Relaxed point defects in AgCd2AlTe4 (I-42m)

Each is one defect in a periodic cell, named by the atoms that it adds and removes. Nearby atoms may have rearranged, and its site needn't be the most stable one. Unless it was free, the lattice is the bulk crystal's, which may come from another functional.

Cu in place of one Cd atom (Ag12Al12Cd23CuTe48, charge -1), relaxed in r2SCAN+rVV10:
96
Lattice="-9.6457 -9.6457 -6.2629 9.6457 -9.6457 -6.2629 6.4305 -6.4305 12.5257" pbc="T T T"
Ag -0.048 -19.233 -12.463
Te -1.556 -17.481 -10.922
Cu -0.001 -16.077 -9.397
Te 1.398 -17.636 -7.866
Te -1.397 -14.522 -7.869
Te 4.874 -14.391 -7.733
Al 0.034 -19.239 -6.322
Ag 3.159 -16.13 -6.332
Ag -3.148 -16.03 -6.335
Al -6.426 -12.855 -6.258
Al -0.03 -12.924 -6.325
Al 6.413 -12.859 -6.269
Ag -3.229 -9.644 -6.259
Te 1.535 -20.805 -4.808
Te -1.536 -17.749 -4.808
Te 4.871 -17.749 -4.814
Te -4.872 -14.415 -4.819
Te 1.546 -14.405 -4.807
Te 7.954 -14.407 -4.795
Te -1.537 -11.352 -4.825
Te -7.968 -11.315 -4.801
Te 4.91 -11.307 -4.779
Te -4.909 -7.977 -4.788
Te 1.54 -7.974 -4.793
Cd 3.216 -12.869 -3.159
Cd -0.011 -9.669 -3.152
Cd 6.505 -9.589 -3.18
Cd 3.226 -19.307 -3.125
Cd 0.011 -16.08 -3.145
Cd 6.418 -16.093 -3.133
Cd -3.222 -12.859 -3.142
Cd 9.642 -12.854 -3.147
Cd -6.501 -9.589 -3.079
Cd -3.245 -6.429 -3.131
Cd 3.227 -6.439 -3.128
Te 4.754 -20.964 -1.454
Te 1.679 -17.618 -1.47
Te 8.091 -17.63 -1.456
Te -1.677 -14.543 -1.475
Te 4.746 -14.543 -1.471
Te -4.767 -11.174 -1.488
Te 1.685 -11.186 -1.483
Te 8.11 -11.181 -1.472
Te -1.684 -8.12 -1.485
Te 4.773 -8.114 -1.469
Te 1.681 -4.753 -1.47
Al 3.223 -16.091 0.011
Al 9.645 -16.086 -0.003
Ag 0.009 -12.863 -0.004
Ag 6.435 -12.861 -0.009
Ag 12.854 -12.858 -0.005
Al -3.227 -9.651 -0.004
Al 3.228 -9.645 -0.013
Ag -0.006 -6.436 -0.007
Al 3.274 -22.543 0.062
Ag 6.475 -19.342 0.067
Te 1.687 -20.974 1.476
Te -1.674 -17.615 1.479
Te 4.75 -17.632 1.479
Te 11.163 -17.63 1.484
Te 1.684 -14.541 1.477
Te 8.113 -14.539 1.474
Te -1.682 -11.19 1.469
Te 4.753 -11.188 1.475
Te 1.68 -8.114 1.465
Te 7.982 -21.107 1.6
Cd 9.568 -19.354 3.078
Cd 6.427 -16.09 3.132
Cd 12.848 -16.086 3.141
Cd 9.672 -12.857 3.134
Cd 3.201 -12.847 3.148
Cd -0.002 -9.647 3.136
Cd 6.452 -9.639 3.113
Cd 3.23 -6.428 3.117
Cd 3.271 -19.365 3.188
Cd 0.003 -16.072 3.152
Cd -3.219 -12.863 3.151
Te 1.551 -17.774 4.78
Te 7.965 -17.763 4.792
Te -1.538 -14.409 4.802
Te 4.889 -14.398 4.793
Te 11.345 -14.391 4.815
Te 1.506 -11.33 4.818
Te 7.97 -11.325 4.793
Te 4.903 -7.973 4.787
Te 1.536 -4.9 4.78
Ag 9.647 -16.089 6.252
Al 6.429 -12.862 6.266
Al -0.062 -12.836 6.326
Ag 9.655 -9.653 6.275
Ag 3.209 -9.644 6.259
Al 6.433 -6.431 6.268
Te 4.889 -11.322 7.741
Te 4.886 -4.896 7.738
Cd 6.42 -9.635 9.411
Te 4.758 -8.093 11.079

Cu in place of one Cd atom (Ag12Al12Cd23CuTe48, charge +1, atomic moments summing to 1.4 μB), relaxed in r2SCAN+rVV10:
96
Lattice="-9.6457 -9.6457 -6.2629 9.6457 -9.6457 -6.2629 6.4305 -6.4305 12.5257" pbc="T T T"
Ag -0.034 -19.238 -12.444
Te -1.553 -17.499 -10.909
Cu -0.003 -16.072 -9.406
Te 1.403 -17.638 -7.87
Te -1.397 -14.513 -7.87
Te 4.877 -14.394 -7.736
Al 0.009 -19.245 -6.303
Ag 3.171 -16.123 -6.329
Ag -3.147 -16.028 -6.329
Al -6.423 -12.865 -6.264
Al -0.001 -12.908 -6.311
Al 6.422 -12.857 -6.263
Ag -3.216 -9.648 -6.26
Te 1.546 -20.799 -4.815
Te 4.865 -17.755 -4.831
Te -1.542 -17.734 -4.803
Te -4.858 -14.412 -4.824
Te 1.555 -14.417 -4.808
Te 7.957 -14.418 -4.798
Te -1.536 -11.358 -4.833
Te -7.963 -11.32 -4.795
Te 4.901 -11.301 -4.789
Te -4.896 -7.98 -4.787
Te 1.543 -7.978 -4.79
Cd -0.008 -9.668 -3.152
Cd 6.478 -9.621 -3.157
Cd 3.222 -19.301 -3.125
Cd 0.008 -16.075 -3.124
Cd 6.421 -16.097 -3.131
Cd -3.214 -12.856 -3.136
Cd 3.223 -12.862 -3.141
Cd 9.644 -12.87 -3.146
Cd -6.475 -9.606 -3.096
Cd -3.223 -6.427 -3.128
Cd 3.217 -6.44 -3.122
Te 4.775 -20.964 -1.452
Te 1.68 -17.627 -1.461
Te -1.675 -14.536 -1.466
Te 4.755 -14.548 -1.465
Te -4.775 -11.178 -1.486
Te 1.685 -11.186 -1.479
Te 8.114 -11.185 -1.472
Te -1.675 -8.117 -1.486
Te 4.778 -8.104 -1.464
Te 1.678 -4.756 -1.467
Te 8.093 -17.646 -1.44
Al -3.213 -16.075 0.008
Al 3.216 -16.089 0.016
Al 9.653 -16.081 0
Ag 0.011 -12.86 -0.001
Ag 6.431 -12.862 -0.001
Ag 12.852 -12.856 -0.005
Al -3.215 -9.655 -0.019
Al 3.227 -9.649 -0.003
Ag 0 -6.44 -0.009
Al 3.272 -22.515 0.055
Ag 6.475 -19.344 0.078
Te 4.756 -17.638 1.485
Te 11.176 -17.639 1.476
Te 1.678 -14.538 1.482
Te 8.116 -14.532 1.475
Te -1.677 -11.187 1.467
Te 4.756 -11.193 1.485
Te 1.681 -8.108 1.468
Te 7.99 -21.104 1.606
Cd 9.592 -19.319 3.092
Cd 0.002 -16.083 3.145
Cd 6.425 -16.075 3.135
Cd 12.862 -16.087 3.136
Cd -3.215 -12.865 3.134
Cd 9.672 -12.847 3.135
Cd 0.002 -9.65 3.133
Cd 6.439 -9.639 3.128
Cd 3.235 -6.431 3.117
Cd 3.242 -19.348 3.168
Cd 3.197 -12.852 3.155
Te 1.557 -17.77 4.792
Te 7.974 -17.754 4.791
Te -1.557 -14.419 4.804
Te 4.89 -14.392 4.804
Te 11.364 -14.389 4.818
Te 1.496 -11.329 4.833
Te 7.973 -11.323 4.797
Te 4.898 -7.97 4.796
Te 1.543 -4.899 4.78
Ag 9.652 -16.074 6.253
Al -0.052 -12.873 6.31
Al 6.433 -12.856 6.279
Ag 3.214 -9.652 6.256
Ag 9.648 -9.651 6.275
Te 4.891 -11.311 7.747
Te 11.322 -11.331 7.739
Te 7.971 -7.97 7.743
Te 4.882 -4.889 7.734
Cd 6.427 -9.63 9.416
Te 4.764 -8.08 11.095

Cu in place of one Cd atom (Ag12Al12Cd23CuTe48, atomic moments summing to 0.7 μB), relaxed in r2SCAN+rVV10:
96
Lattice="-9.6457 -9.6457 -6.2629 9.6457 -9.6457 -6.2629 6.4305 -6.4305 12.5257" pbc="T T T"
Ag -0.045 -19.23 -12.452
Te -1.563 -17.498 -10.903
Cu 0.006 -16.081 -9.402
Te 1.411 -17.649 -7.883
Te -1.411 -14.51 -7.884
Te 4.875 -14.391 -7.735
Al 0.017 -19.242 -6.318
Ag 3.162 -16.122 -6.335
Ag -3.146 -16.027 -6.335
Al -6.423 -12.854 -6.269
Al -0.014 -12.914 -6.327
Al 6.416 -12.855 -6.26
Ag -3.223 -9.649 -6.264
Te 1.537 -20.802 -4.815
Te 4.865 -17.75 -4.83
Te -1.539 -17.741 -4.807
Te -4.865 -14.407 -4.829
Te 1.548 -14.409 -4.81
Te 7.955 -14.414 -4.797
Te -1.537 -11.359 -4.835
Te -7.967 -11.315 -4.802
Te 4.899 -11.303 -4.785
Te -4.899 -7.983 -4.791
Te 1.54 -7.972 -4.791
Cd -0.011 -9.669 -3.157
Cd 6.478 -9.61 -3.162
Cd 3.22 -19.301 -3.128
Cd 0.008 -16.074 -3.132
Cd 6.42 -16.096 -3.129
Cd -3.218 -12.855 -3.143
Cd 3.22 -12.864 -3.146
Cd 9.644 -12.86 -3.149
Cd -6.478 -9.599 -3.099
Cd -3.237 -6.43 -3.136
Cd 3.222 -6.436 -3.127
Te 4.765 -20.971 -1.454
Te 1.677 -17.621 -1.467
Te -1.679 -14.535 -1.474
Te 4.747 -14.55 -1.465
Te -4.773 -11.174 -1.493
Te 1.681 -11.184 -1.486
Te 8.109 -11.183 -1.474
Te -1.682 -8.117 -1.491
Te 4.771 -8.104 -1.462
Te 1.68 -4.75 -1.471
Te 8.094 -17.645 -1.443
Al -3.211 -16.076 0.002
Al 3.216 -16.093 0.018
Al 9.649 -16.081 -0.001
Ag 0.011 -12.862 -0.004
Ag 6.43 -12.863 -0.005
Ag 12.851 -12.855 -0.011
Al -3.221 -9.653 -0.018
Al 3.223 -9.648 -0.012
Ag -0.004 -6.435 -0.014
Al 3.265 -22.52 0.067
Ag 6.473 -19.354 0.075
Te 4.753 -17.641 1.481
Te 11.169 -17.636 1.478
Te 1.679 -14.54 1.481
Te 8.112 -14.537 1.474
Te -1.681 -11.188 1.462
Te 4.751 -11.19 1.475
Te 1.68 -8.107 1.461
Te 7.993 -21.106 1.606
Cd 9.58 -19.327 3.086
Cd 0.004 -16.08 3.147
Cd 6.421 -16.081 3.133
Cd 12.857 -16.087 3.132
Cd -3.215 -12.867 3.133
Cd 3.2 -12.852 3.148
Cd 9.667 -12.852 3.135
Cd -0.001 -9.647 3.126
Cd 6.438 -9.64 3.121
Cd 3.234 -6.428 3.11
Cd 3.246 -19.353 3.173
Te 1.555 -17.77 4.781
Te 7.969 -17.753 4.789
Te -1.548 -14.41 4.802
Te 4.886 -14.396 4.795
Te 11.362 -14.39 4.816
Te 1.498 -11.328 4.82
Te 7.968 -11.32 4.793
Te 4.896 -7.968 4.79
Te 1.539 -4.901 4.774
Ag 9.648 -16.075 6.252
Al -0.049 -12.858 6.316
Al 6.429 -12.861 6.267
Ag 3.211 -9.649 6.255
Ag 9.648 -9.649 6.273
Te 4.89 -11.316 7.742
Te 11.319 -11.321 7.739
Te 7.969 -7.968 7.741
Te 4.882 -4.892 7.728
Cd 6.425 -9.632 9.411
Te 4.76 -8.083 11.091

Co in place of one Al atom (Ag6Al5Cd12CoTe24, atomic moments summing to 1.9 μB), loosely relaxed in r2SCAN+rVV10:
48
Lattice="3.2152 -9.6457 -6.2629 3.2152 9.6457 -6.2629 9.6457 -3.2152 6.2629" pbc="T T T"
Ag 6.436 0.008 -12.494
Cd 6.385 -3.184 -9.385
Te 7.965 -4.873 -7.732
Te 4.937 -1.496 -7.697
Te 11.311 -1.532 -7.732
Te 7.945 1.497 -7.689
Te 4.899 4.854 -7.726
Al 6.434 -6.425 -6.272
Ag 3.248 -3.185 -6.306
Co 6.436 0.008 -6.288
Al 6.429 6.416 -6.255
Ag 9.606 -3.171 -6.235
Ag 3.253 3.167 -6.227
Te 7.968 -7.974 -4.804
Te 4.894 -4.887 -4.803
Te 11.316 -4.887 -4.805
Te 7.896 -1.467 -4.818
Te 14.392 -1.531 -4.774
Te 4.958 1.462 -4.81
Te 11.322 1.536 -4.795
Te 7.968 4.867 -4.791
Te 4.9 7.957 -4.78
Cd 6.444 -3.188 -3.15
Cd 3.219 0.022 -3.151
Cd 9.639 -0.033 -3.155
Cd 6.408 -9.605 -3.119
Cd 3.273 -6.457 -3.124
Cd 9.645 -6.436 -3.146
Cd 12.883 -3.261 -3.115
Cd 6.395 3.196 -3.138
Cd 12.865 3.2 -3.123
Cd 9.629 6.41 -3.125
Te 11.19 -8.1 -1.47
Te 8.101 -4.754 -1.489
Te 4.736 -1.687 -1.474
Te 11.195 -1.69 -1.46
Te 1.673 1.67 -1.472
Te 8.111 1.666 -1.478
Te 11.198 4.754 -1.457
Al 9.65 -9.645 -0.004
Ag 6.424 -6.453 -0.044
Al 9.637 -3.225 0.003
Ag 6.427 -0.013 -0.018
Al 9.647 3.206 -0.014
Te 11.181 -4.769 1.468
Te 8.094 -1.691 1.476
Te 11.188 1.66 1.467
Cd 9.636 -0.007 3.13

Co in place of one Al atom (Ag6Al5Cd12CoTe24, charge +2, atomic moments summing to 1.9 μB), loosely relaxed in r2SCAN+rVV10:
48
Lattice="3.2152 -9.6457 -6.2629 3.2152 9.6457 -6.2629 9.6457 -3.2152 6.2629" pbc="T T T"
Cd 6.409 -3.22 -9.371
Cd 6.437 3.207 -9.387
Cd 9.628 0.003 -9.343
Te 7.983 -4.889 -7.713
Te 11.308 -1.554 -7.697
Te 4.888 4.874 -7.72
Te 4.962 -1.493 -7.635
Te 7.906 1.489 -7.641
Ag 3.247 -9.626 -6.256
Al 6.443 -6.469 -6.281
Ag 3.247 -3.213 -6.286
Co 6.437 0.005 -6.271
Ag 9.64 -3.21 -6.219
Al 12.874 -0.017 -6.245
Ag 3.234 3.201 -6.229
Te 7.906 -1.464 -4.86
Te 4.978 1.474 -4.864
Te 7.95 -7.996 -4.761
Te 4.894 -4.913 -4.813
Te 11.326 -4.911 -4.776
Te 14.408 -1.576 -4.757
Te 11.32 1.554 -4.815
Te 7.971 4.899 -4.815
Te 4.88 7.976 -4.764
Cd 6.422 -3.193 -3.175
Cd 3.217 0 -3.196
Cd 9.651 -0.005 -3.171
Cd 6.429 3.223 -3.159
Cd 9.65 -6.457 -3.127
Cd 12.862 -3.262 -3.083
Cd 12.855 3.214 -3.126
Cd 9.634 6.42 -3.131
Te 11.2 -8.121 -1.451
Te 8.085 -4.748 -1.51
Te 4.759 -1.651 -1.489
Te 11.191 -1.67 -1.454
Te 1.688 1.657 -1.512
Te 8.088 1.652 -1.485
Te 11.205 4.778 -1.461
Ag 6.424 -6.431 -0.043
Al 3.208 -3.194 -0.007
Al 9.615 -3.209 -0.011
Ag 6.416 0.013 0.008
Al 9.648 3.214 -0.042
Te 11.179 -4.773 1.426
Te 8.08 -1.676 1.469
Te 11.183 1.675 1.469
Cd 9.636 -0.008 3.118

Co in place of one Al atom (Ag6Al5Cd12CoTe24, charge -2, atomic moments summing to 1.9 μB), relaxed in r2SCAN+rVV10:
48
Lattice="3.2152 -9.6457 -6.2629 3.2152 9.6457 -6.2629 9.6457 -3.2152 6.2629" pbc="T T T"
Ag 6.422 -0.007 -12.485
Cd 6.352 -3.196 -9.37
Cd 9.6 0.094 -9.339
Te 7.959 -4.874 -7.728
Te 4.854 -1.577 -7.716
Te 11.304 -1.546 -7.732
Te 4.912 4.881 -7.722
Te 7.974 1.536 -7.649
Co 6.4 -0.043 -6.407
Al 6.418 -6.398 -6.259
Ag 9.568 -3.152 -6.181
Al 12.842 -0.024 -6.242
Ag 3.308 3.155 -6.174
Al 6.438 6.434 -6.243
Te 7.881 -1.443 -4.862
Te 5.001 1.448 -4.863
Te 7.968 -7.975 -4.825
Te 4.892 -4.868 -4.78
Te 11.31 -4.89 -4.827
Te 11.317 1.527 -4.774
Te 7.957 4.874 -4.769
Te 4.907 7.96 -4.751
Te 14.393 -1.525 -4.749
Cd 9.636 -6.424 -3.158
Cd 6.523 -3.146 -3.184
Cd 9.604 -0.121 -3.176
Cd 3.294 0.106 -3.18
Cd 6.32 3.158 -3.16
Cd 3.319 -6.474 -3.076
Cd 12.875 -3.287 -3.095
Cd 12.879 3.192 -3.122
Cd 9.628 6.428 -3.13
Te 11.146 -8.138 -1.485
Te 8.137 -4.734 -1.47
Te 4.737 -1.697 -1.489
Te 1.671 1.674 -1.452
Te 8.13 1.68 -1.515
Te 11.186 4.746 -1.464
Te 11.222 -1.666 -1.448
Ag 6.442 -0.006 -0.059
Ag 6.446 -6.415 -0.041
Ag 12.822 -6.449 -0.043
Al 9.691 -3.217 0.003
Al 9.63 3.194 -0.008
Te 11.186 1.652 1.44
Te 11.198 -4.745 1.507
Te 8.111 -1.69 1.463
Cd 9.654 -0.002 3.129

Co in place of one Al atom (Ag6Al5Cd12CoTe24, charge -4, atomic moments summing to 1.9 μB), loosely relaxed in r2SCAN+rVV10:
48
Lattice="3.2152 -9.6457 -6.2629 3.2152 9.6457 -6.2629 9.6457 -3.2152 6.2629" pbc="T T T"
Ag 6.402 -0.018 -12.466
Cd 6.314 -3.126 -9.355
Te 7.935 -4.877 -7.777
Te 4.905 -1.49 -7.65
Te 11.281 -1.515 -7.735
Te 7.926 1.557 -7.744
Te 4.901 4.854 -7.729
Al 6.425 -6.392 -6.268
Co 6.542 -0.04 -6.33
Ag 9.596 3.173 -6.281
Ag 9.574 -3.176 -6.226
Al 12.818 0.005 -6.231
Ag 3.272 3.16 -6.165
Al 6.423 6.406 -6.238
Te 11.324 -4.867 -4.854
Te 4.97 1.426 -4.893
Te 8.004 -7.963 -4.85
Te 4.924 -4.794 -4.83
Te 7.905 -1.538 -4.802
Te 14.391 -1.502 -4.765
Te 7.942 4.851 -4.757
Te 4.91 7.961 -4.758
Te 11.271 1.525 -4.739
Cd 3.326 -6.395 -3.165
Cd 9.673 -6.415 -3.165
Cd 6.291 3.13 -3.184
Cd 6.405 -9.526 -3.116
Cd 12.926 -3.3 -3.11
Cd 6.547 -3.205 -3.083
Cd 9.603 -0.137 -3.14
Cd 3.302 0.114 -3.141
Cd 12.871 3.196 -3.113
Cd 9.621 6.447 -3.131
Te 11.142 -8.137 -1.47
Te 4.722 -1.727 -1.482
Te 11.225 -1.71 -1.46
Te 8.107 1.676 -1.527
Te 11.171 4.751 -1.469
Te 8.141 -4.817 -1.406
Te 1.661 1.665 -1.431
Ag 12.82 -6.396 -0.095
Ag 6.448 -0.035 -0.067
Al 9.696 -3.236 0.015
Al 9.628 3.194 -0.025
Te 11.191 1.681 1.435
Te 11.214 -4.751 1.525
Te 8.118 -1.689 1.454
Cd 9.66 0.009 3.133

Co in place of one Al atom (Ag6Al5Cd12CoTe24, charge -3, atomic moments summing to 1.3 μB), loosely relaxed in r2SCAN+rVV10:
48
Lattice="3.2152 -9.6457 -6.2629 3.2152 9.6457 -6.2629 9.6457 -3.2152 6.2629" pbc="T T T"
Cd 6.306 -3.143 -9.355
Te 7.934 -4.878 -7.772
Te 7.886 1.565 -7.769
Te 11.277 -1.511 -7.747
Te 4.918 -1.448 -7.687
Te 4.903 4.868 -7.726
Al 6.417 -6.387 -6.268
Co 6.573 -0.062 -6.274
Al 12.815 0.009 -6.254
Ag 9.562 3.161 -6.289
Ag 9.573 -3.184 -6.229
Ag 16.039 -3.222 -6.201
Ag 3.275 3.181 -6.163
Al 6.42 6.423 -6.243
Te 4.947 1.451 -4.883
Te 7.972 -7.963 -4.836
Te 11.3 -4.884 -4.839
Te 4.916 -4.789 -4.839
Te 14.373 -1.493 -4.777
Te 11.276 1.524 -4.76
Te 7.931 4.864 -4.76
Te 4.891 7.955 -4.764
Te 7.941 -1.581 -4.748
Cd 3.303 -6.381 -3.184
Cd 9.636 -6.419 -3.151
Cd 6.3 3.135 -3.173
Cd 6.374 -9.537 -3.117
Cd 12.892 -3.285 -3.129
Cd 6.534 -3.24 -3.061
Cd 9.638 -0.121 -3.115
Cd 3.299 0.107 -3.139
Cd 12.861 3.192 -3.11
Cd 9.61 6.438 -3.128
Te 11.152 -8.119 -1.475
Te 4.733 -1.716 -1.475
Te 8.105 1.671 -1.519
Te 11.164 4.754 -1.464
Te 8.132 -4.82 -1.377
Te 11.229 -1.702 -1.437
Te 1.665 1.662 -1.431
Ag 12.843 -6.356 -0.123
Ag 6.438 -0.021 -0.056
Al 9.697 -3.236 0.036
Al 9.614 3.197 -0.022
Te 11.169 1.678 1.443
Te 11.217 -4.754 1.538
Te 8.11 -1.691 1.469
Cd 9.655 -0.003 3.143

Co in place of one Al atom (Ag6Al5Cd12CoTe24, charge -1, atomic moments summing to 2.7 μB), relaxed in r2SCAN+rVV10:
48
Lattice="3.2152 -9.6457 -6.2629 3.2152 9.6457 -6.2629 9.6457 -3.2152 6.2629" pbc="T T T"
Ag 6.43 -0.004 -12.5
Cd 6.378 -3.182 -9.37
Cd 9.614 0.051 -9.367
Te 7.963 -4.881 -7.736
Te 4.933 -1.503 -7.694
Te 11.322 -1.532 -7.741
Te 7.939 1.504 -7.694
Te 4.902 4.876 -7.736
Al 6.432 -6.417 -6.264
Al 12.86 -0.005 -6.255
Ag 9.626 3.189 -6.304
Al 6.432 6.425 -6.261
Ag 9.624 -3.189 -6.236
Co 6.437 -0.001 -6.248
Ag 3.242 3.187 -6.23
Te 7.971 -7.977 -4.808
Te 4.892 -4.887 -4.796
Te 11.327 -4.891 -4.804
Te 7.937 -1.518 -4.82
Te 14.391 -1.533 -4.775
Te 4.92 1.504 -4.82
Te 11.318 1.531 -4.789
Te 7.96 4.874 -4.789
Te 4.905 7.955 -4.777
Cd 6.472 -3.192 -3.156
Cd 9.625 -0.061 -3.161
Cd 3.235 0.045 -3.159
Cd 6.369 3.186 -3.15
Cd 3.275 -6.462 -3.111
Cd 9.64 -6.426 -3.147
Cd 12.891 -3.266 -3.095
Cd 12.868 3.198 -3.127
Cd 9.63 6.418 -3.133
Te 11.176 -8.107 -1.472
Te 8.107 -4.759 -1.467
Te 4.74 -1.69 -1.488
Te 11.191 -1.685 -1.465
Te 1.672 1.676 -1.462
Te 8.115 1.675 -1.495
Te 11.188 4.748 -1.467
Ag 12.884 -6.407 -0.048
Al 9.655 -3.224 0.001
Ag 6.432 -0.012 -0.034
Al 9.638 3.202 -0.008
Te 11.185 -4.761 1.476
Te 8.105 -1.688 1.469
Te 11.184 1.672 1.462
Cd 9.644 0 3.131

Co in place of one Al atom (Ag6Al5Cd12CoTe24, charge +1, atomic moments summing to 1.2 μB), loosely relaxed in r2SCAN+rVV10:
48
Lattice="3.2152 -9.6457 -6.2629 3.2152 9.6457 -6.2629 9.6457 -3.2152 6.2629" pbc="T T T"
Cd 6.401 -3.215 -9.372
Cd 6.446 3.19 -9.366
Cd 9.617 0.009 -9.338
Te 7.977 -4.894 -7.723
Te 4.953 -1.498 -7.656
Te 11.315 -1.547 -7.705
Te 4.892 4.879 -7.727
Te 7.924 1.5 -7.63
Ag 3.241 -9.625 -6.257
Al 6.444 -6.463 -6.272
Ag 3.257 -3.208 -6.291
Co 6.43 0 -6.286
Ag 9.616 -3.187 -6.232
Al 12.876 -0.016 -6.244
Ag 3.247 3.183 -6.239
Te 7.889 -1.456 -4.857
Te 4.978 1.474 -4.864
Te 7.951 -7.994 -4.758
Te 4.891 -4.919 -4.803
Te 11.316 -4.901 -4.789
Te 14.409 -1.566 -4.758
Te 11.328 1.55 -4.809
Te 7.975 4.896 -4.805
Te 4.883 7.975 -4.764
Cd 6.423 -3.189 -3.172
Cd 3.225 0.004 -3.197
Cd 9.635 -0.003 -3.175
Cd 6.427 3.205 -3.162
Cd 9.652 -6.448 -3.126
Cd 12.862 -3.266 -3.092
Cd 9.639 6.416 -3.125
Te 11.198 -8.119 -1.451
Te 8.092 -4.738 -1.504
Te 4.743 -1.664 -1.49
Te 11.182 -1.67 -1.473
Te 1.697 1.659 -1.509
Te 8.094 1.661 -1.477
Te 11.199 4.765 -1.458
Ag 6.435 -6.43 -0.042
Al 3.209 -3.203 0.005
Al 9.623 -3.202 -0.008
Ag 6.409 0.001 0.001
Al 9.647 3.207 -0.025
Te 11.182 -4.769 1.426
Te 8.085 -1.678 1.475
Te 11.191 1.665 1.466
Cd 9.644 -6.428 3.133
Cd 9.64 -0.007 3.124
